Relaxed point defects in Ta2BN (Cmcm)

Each is one defect in a periodic cell, named by the atoms that it adds and removes. Nearby atoms may have rearranged, and its site needn't be the most stable one. Unless it was free, the lattice is the bulk crystal's, which may come from another functional.

One N vacancy (B18N17Ta36), relaxed in r2SCAN:
71
Lattice="0 0 9.3155 -9.4466 0 0 4.7233 -8.9185 0" pbc="T T T"
Ta -4.723 -7.613 0.776
Ta -1.575 -7.612 0.776
Ta 1.575 -7.612 0.776
N -1.554 -5.401 0.776
N 1.554 -5.401 0.776
Ta -4.723 -3.585 0.776
Ta -1.586 -3.186 0.776
Ta 1.586 -3.186 0.776
B -7.868 -0.497 0.776
B -1.579 -0.497 0.776
B -4.723 -0.424 0.776
B -3.145 -8.425 2.326
B 0 -8.407 2.321
B 3.145 -8.425 2.326
Ta -6.289 -5.679 2.321
Ta -3.157 -5.679 2.321
Ta 0 -5.71 2.325
N -6.315 -3.493 2.345
N -3.132 -3.493 2.345
N 0 -3.493 2.327
Ta -6.289 -1.307 2.318
Ta -3.158 -1.307 2.318
Ta 0 -1.29 2.326
Ta -4.723 -7.618 3.877
Ta -1.577 -7.619 3.874
Ta 1.577 -7.619 3.874
N -4.723 -5.402 3.904
N -1.559 -5.404 3.896
N 1.559 -5.404 3.896
Ta -4.723 -3.183 3.867
Ta -1.567 -3.204 3.889
Ta 1.567 -3.204 3.889
B -7.869 -0.498 3.875
B -4.723 -0.497 3.875
B -1.578 -0.498 3.875
B -3.15 -8.415 5.434
B 0 -8.409 5.434
B 3.15 -8.415 5.434
Ta -6.291 -5.709 5.434
Ta -3.156 -5.709 5.434
Ta 0 -5.73 5.434
N -6.293 -3.487 5.434
N -3.154 -3.487 5.434
N 0 -3.492 5.434
Ta -6.3 -1.282 5.434
Ta -3.146 -1.282 5.434
Ta 0 -1.283 5.434
Ta -4.723 -7.618 6.991
Ta -1.577 -7.619 6.994
Ta 1.577 -7.619 6.994
N -4.723 -5.402 6.964
N -1.559 -5.404 6.972
N 1.559 -5.404 6.972
Ta -4.723 -3.183 7.001
Ta -1.567 -3.204 6.979
Ta 1.567 -3.204 6.979
B -7.869 -0.498 6.993
B -4.723 -0.497 6.993
B -1.578 -0.498 6.993
B -3.145 -8.425 8.542
B 0 -8.407 8.547
B 3.145 -8.425 8.542
Ta -6.289 -5.679 8.547
Ta -3.157 -5.679 8.547
Ta 0 -5.71 8.543
N -6.315 -3.493 8.523
N -3.132 -3.493 8.523
N 0 -3.493 8.541
Ta 0 -1.29 8.542
Ta -6.289 -1.307 8.55
Ta -3.158 -1.307 8.55
